Relaxed point defects in Ti5As4 (P63/mcm)

Each is one defect in a periodic cell, named by the atoms that it adds and removes. Nearby atoms may have rearranged, and its site needn't be the most stable one. Unless it was free, the lattice is the bulk crystal's, which may come from another functional.

One interstitial O atom (As24OTi30), relaxed in r2SCAN with the lattice free:
55
Lattice="7.9954 0.0061 5.3224 -3.9947 6.7217 5.3243 -4.0089 -6.7349 5.3307" pbc="T T T"
As -0.013 0.029 0.072
As -0.015 -0.004 2.67
As -1.571 -2.675 3.974
Ti 1.204 -1.827 3.993
Ti -2.23 -0.01 4.009
Ti 5.809 -0.023 4.025
As 3.174 0.055 3.98
Ti 1.021 1.86 4.002
As -1.641 2.646 4.019
Ti -2.932 4.892 4.017
Ti -2.894 -4.879 4.058
Ti -0.033 4.494 5.341
As -0.03 -0.09 5.366
Ti 3.961 2.277 5.393
As 1.857 -2.561 6.637
Ti 2.229 0.056 6.636
Ti -1.094 1.866 6.633
As -2.969 -4.151 6.691
O -0.703 -3.689 6.663
Ti -1.308 -1.889 6.671
As -3.21 0.001 6.661
As 4.806 -0.037 6.657
Ti 6.607 1.805 6.703
As 1.544 2.67 6.657
As -2.405 4.095 6.661
As -0.02 -0.071 7.914
Ti -3.943 2.267 7.93
Ti 4.094 -2.254 7.996
Ti -4.117 -2.247 8.03
Ti 3.943 2.265 7.986
Ti 0.026 4.502 7.976
Ti 0.236 -4.498 8.081
Ti 1.152 -1.838 9.303
Ti -2.209 -0.034 9.278
As 3.154 0.004 9.309
Ti 1.122 1.834 9.268
As -1.474 2.656 9.263
As 2.432 4.077 9.31
As 2.452 -4.072 9.358
As -1.641 -2.665 9.354
As -4.838 0.048 9.361
As 0.002 -0.005 10.608
Ti -3.708 2.26 10.572
Ti 3.989 2.267 10.646
Ti 0.11 4.481 10.611
Ti 3.927 -2.238 10.653
As 1.509 -2.617 11.996
Ti -1.136 -1.832 11.965
Ti -5.778 -0.016 12.005
As -3.137 0.021 11.984
Ti 2.188 0.016 11.991
Ti -1.014 1.857 11.977
As 1.608 2.634 11.96
Ti 2.924 4.849 11.999
As 0 0.01 13.338
